Relaxed surfaces of Rh2Cu3 (R-3m)

Miller indices refer to the conventional cell with roughly a = 2.7 Å, c = 31.8 Å. A slab's termination, or an adsorbate's site, needn't be the most stable one. Unless it was free, the lattice is the bulk crystal's, which may come from another functional.

A (0001) slab (3 Cu and 2 Rh atoms), relaxed in r2SCAN with the first atom held:
5
Lattice="2.6332 0 0 -1.3166 2.2805 0 0 0 22.808" pbc="T T F"
Rh 0 1.52 11.307
Cu 0 0 7.206
Cu 1.317 0.76 9.168
Rh 0 0 13.492
Cu 1.317 0.76 15.608

A (0001) slab with H added as an adsorbate (21 Cu, 1 H and 14 Rh atoms), relaxed in r2SCAN with the first 21 atoms held:
36
Lattice="-1.3166 6.8414 0 -6.5831 2.2805 0 0 0 22.808" pbc="T T F"
Cu 0 0 5.956
Cu -3.95 2.28 5.956
Cu -1.317 2.28 5.956
Cu -5.266 4.561 5.956
Cu -2.633 4.561 5.956
Cu -6.583 6.841 5.956
Cu -3.95 6.841 5.956
Cu -1.317 0.76 7.918
Cu -5.266 3.041 7.918
Cu -2.633 3.041 7.918
Cu -6.583 5.321 7.918
Cu -3.95 5.321 7.918
Cu -1.317 5.321 7.918
Cu -5.266 7.602 7.918
Rh -2.633 1.52 10.057
Rh -6.583 3.801 10.057
Rh -3.95 3.801 10.057
Rh -1.317 3.801 10.057
Rh -5.266 6.081 10.057
Rh -2.633 6.081 10.057
Rh -6.583 8.362 10.057
Rh -3.948 2.277 12.226
Rh -5.271 4.561 12.226
Rh -2.631 4.565 12.226
Rh -6.583 6.841 12.247
Rh -6.575 2.288 12.273
Rh -1.328 2.284 12.273
Rh -3.947 6.83 12.273
Cu -1.317 0.76 14.374
Cu -5.247 3.052 14.394
Cu -2.653 3.052 14.394
Cu -6.601 5.329 14.356
Cu -3.95 5.298 14.394
Cu -1.301 5.333 14.356
Cu -5.264 7.582 14.356
H -3.95 3.801 15.292

A (0001) slab with H added as an adsorbate (21 Cu, 1 H and 14 Rh atoms), relaxed in r2SCAN with the first 21 atoms held:
36
Lattice="-1.3166 6.8414 0 -6.5831 2.2805 0 0 0 22.808" pbc="T T F"
Cu 0 0 5.956
Cu -3.95 2.28 5.956
Cu -1.317 2.28 5.956
Cu -5.266 4.561 5.956
Cu -2.633 4.561 5.956
Cu -6.583 6.841 5.956
Cu -3.95 6.841 5.956
Cu -1.317 0.76 7.918
Cu -5.266 3.041 7.918
Cu -2.633 3.041 7.918
Cu -6.583 5.321 7.918
Cu -3.95 5.321 7.918
Cu -1.317 5.321 7.918
Cu -5.266 7.602 7.918
Rh -2.633 1.52 10.057
Rh -6.583 3.801 10.057
Rh -3.95 3.801 10.057
Rh -1.317 3.801 10.057
Rh -5.266 6.081 10.057
Rh -2.633 6.081 10.057
Rh -6.583 8.362 10.057
Rh 0 0 12.192
Rh -3.955 2.285 12.264
Rh -1.318 2.274 12.264
Rh -5.27 4.556 12.254
Rh -2.626 4.563 12.264
Rh -6.585 6.847 12.254
Rh -3.944 6.84 12.254
Cu -1.28 0.739 14.394
Cu -5.303 3.02 14.394
Cu -2.633 3.041 14.367
Cu -3.976 5.295 14.362
Cu -6.593 5.357 14.362
Cu -1.316 5.363 14.394
Cu -5.231 7.592 14.362
H 0 0 15.316

A (0001) slab with H added as an adsorbate (21 Cu, 1 H and 14 Rh atoms), relaxed in r2SCAN with the first 14 atoms held:
36
Lattice="-1.3166 6.8414 0 -6.5831 2.2805 0 0 0 22.808" pbc="T T F"
Cu -1.317 0.76 5.95
Cu -5.266 3.041 5.95
Cu -2.633 3.041 5.95
Cu -6.583 5.321 5.95
Cu -3.95 5.321 5.95
Cu -1.317 5.321 5.95
Cu -5.266 7.602 5.95
Rh 0 0 8.066
Rh -3.95 2.28 8.066
Rh -1.317 2.28 8.066
Rh -5.266 4.561 8.066
Rh -2.633 4.561 8.066
Rh -6.583 6.841 8.066
Rh -3.95 6.841 8.066
Rh -2.633 1.521 10.253
Rh -6.583 3.801 10.258
Rh -3.944 3.796 10.264
Rh -1.316 3.809 10.264
Rh -5.267 6.08 10.253
Rh -2.641 6.078 10.264
Rh -6.584 8.362 10.253
Cu -1.323 0.756 12.386
Cu -5.26 3.037 12.386
Cu -2.599 3.027 12.415
Cu -6.584 5.328 12.386
Cu -3.979 5.298 12.415
Cu -1.322 5.357 12.415
Cu -5.267 7.601 12.386
Cu -3.915 2.271 14.344
Cu -3.975 6.815 14.344
Cu -6.593 6.876 14.344
Cu -6.584 2.307 14.413
Cu -1.293 2.267 14.413
Cu -5.29 4.547 14.413
Cu -2.633 4.561 14.351
H -6.583 3.8 15.317

A (0001) slab with H added as an adsorbate (21 Cu, 1 H and 14 Rh atoms), relaxed in r2SCAN with the first 21 atoms held:
36
Lattice="-1.3166 6.8414 0 -6.5831 2.2805 0 0 0 22.808" pbc="T T F"
Cu 0 0 5.956
Cu -3.95 2.28 5.956
Cu -1.317 2.28 5.956
Cu -5.266 4.561 5.956
Cu -2.633 4.561 5.956
Cu -6.583 6.841 5.956
Cu -3.95 6.841 5.956
Cu -1.317 0.76 7.918
Cu -5.266 3.041 7.918
Cu -2.633 3.041 7.918
Cu -6.583 5.321 7.918
Cu -3.95 5.321 7.918
Cu -1.317 5.321 7.918
Cu -5.266 7.602 7.918
Rh -2.633 1.52 10.057
Rh -6.583 3.801 10.057
Rh -3.95 3.801 10.057
Rh -1.317 3.801 10.057
Rh -5.266 6.081 10.057
Rh -2.633 6.081 10.057
Rh -6.583 8.362 10.057
Rh -6.577 2.283 12.242
Rh -3.954 2.284 12.242
Rh -5.268 4.555 12.242
Rh -1.317 2.278 12.253
Rh -2.635 4.563 12.253
Rh -6.581 6.842 12.253
Rh -3.95 6.841 12.251
Cu -1.315 0.754 14.366
Cu -5.266 3.041 14.401
Cu -2.633 3.039 14.365
Cu -6.582 5.322 14.365
Cu -3.956 5.323 14.366
Cu -1.318 5.322 14.365
Cu -5.262 7.606 14.366
H -5.266 3.041 15.894

A (0001) slab with S added as an adsorbate (21 Cu, 14 Rh and 1 S atoms), relaxed in r2SCAN with the first 21 atoms held:
36
Lattice="-1.3166 6.8414 0 -6.5831 2.2805 0 0 0 22.808" pbc="T T F"
Cu 0 0 5.956
Cu -3.95 2.28 5.956
Cu -1.317 2.28 5.956
Cu -5.266 4.561 5.956
Cu -2.633 4.561 5.956
Cu -6.583 6.841 5.956
Cu -3.95 6.841 5.956
Cu -1.317 0.76 7.918
Cu -5.266 3.041 7.918
Cu -2.633 3.041 7.918
Cu -6.583 5.321 7.918
Cu -3.95 5.321 7.918
Cu -1.317 5.321 7.918
Cu -5.266 7.602 7.918
Rh -2.633 1.52 10.057
Rh -6.583 3.801 10.057
Rh -3.95 3.801 10.057
Rh -1.317 3.801 10.057
Rh -5.266 6.081 10.057
Rh -2.633 6.081 10.057
Rh -6.583 8.362 10.057
Rh -3.956 2.281 12.22
Rh -6.579 6.846 12.22
Rh -7.897 9.116 12.22
Rh -1.317 2.28 12.258
Rh -5.266 4.552 12.275
Rh -2.626 4.566 12.275
Rh -3.958 6.845 12.275
Cu -1.294 0.762 14.355
Cu -2.642 3.02 14.355
Cu -5.269 3.134 14.413
Cu -6.596 5.339 14.355
Cu -3.95 5.321 14.368
Cu -1.396 5.272 14.413
Cu -5.184 7.557 14.413
S -6.583 8.362 15.909

A (0001) slab with S added as an adsorbate (21 Cu, 14 Rh and 1 S atoms), relaxed in r2SCAN with the first 21 atoms held:
36
Lattice="-1.3166 6.8414 0 -6.5831 2.2805 0 0 0 22.808" pbc="T T F"
Cu 0 0 5.956
Cu -3.95 2.28 5.956
Cu -1.317 2.28 5.956
Cu -5.266 4.561 5.956
Cu -2.633 4.561 5.956
Cu -6.583 6.841 5.956
Cu -3.95 6.841 5.956
Cu -1.317 0.76 7.918
Cu -5.266 3.041 7.918
Cu -2.633 3.041 7.918
Cu -6.583 5.321 7.918
Cu -3.95 5.321 7.918
Cu -1.317 5.321 7.918
Cu -5.266 7.602 7.918
Rh -2.633 1.52 10.057
Rh -6.583 3.801 10.057
Rh -3.95 3.801 10.057
Rh -1.317 3.801 10.057
Rh -5.266 6.081 10.057
Rh -2.633 6.081 10.057
Rh -6.583 8.362 10.057
Rh 0 0 12.223
Rh -5.262 4.56 12.248
Rh -6.586 6.838 12.248
Rh -3.951 6.846 12.248
Rh -3.956 2.289 12.251
Rh -1.321 2.271 12.251
Rh -2.623 4.562 12.251
Cu -2.633 3.041 14.344
Cu -1.365 0.786 14.422
Cu -5.219 3.07 14.422
Cu -6.576 5.328 14.357
Cu -3.959 5.324 14.357
Cu -1.315 5.266 14.422
Cu -5.264 7.592 14.357
S 0 0 15.967

A (0001) slab with S added as an adsorbate (21 Cu, 14 Rh and 1 S atoms), relaxed in r2SCAN with the first 14 atoms held:
36
Lattice="-1.3166 6.8414 0 -6.5831 2.2805 0 0 0 22.808" pbc="T T F"
Cu -1.317 0.76 5.95
Cu -5.266 3.041 5.95
Cu -2.633 3.041 5.95
Cu -6.583 5.321 5.95
Cu -3.95 5.321 5.95
Cu -1.317 5.321 5.95
Cu -5.266 7.602 5.95
Rh 0 0 8.066
Rh -3.95 2.28 8.066
Rh -1.317 2.28 8.066
Rh -5.266 4.561 8.066
Rh -2.633 4.561 8.066
Rh -6.583 6.841 8.066
Rh -3.95 6.841 8.066
Rh -2.633 1.52 10.255
Rh -6.578 3.799 10.266
Rh -3.951 3.806 10.266
Rh -1.318 3.801 10.256
Rh -5.27 6.078 10.266
Rh -2.632 6.082 10.256
Rh -6.583 8.36 10.256
Cu -1.328 0.773 12.393
Cu -5.262 3.024 12.402
Cu -2.639 3.025 12.393
Cu -6.599 5.326 12.402
Cu -3.938 5.333 12.402
Cu -1.317 5.321 12.398
Cu -5.25 7.604 12.393
Cu -2.621 4.55 14.343
Cu -5.266 4.561 14.32
Cu -1.332 6.836 14.343
Cu -6.58 6.858 14.343
Cu -4.048 2.33 14.427
Cu -1.225 2.34 14.427
Cu -3.944 6.732 14.427
S -2.633 1.52 15.91
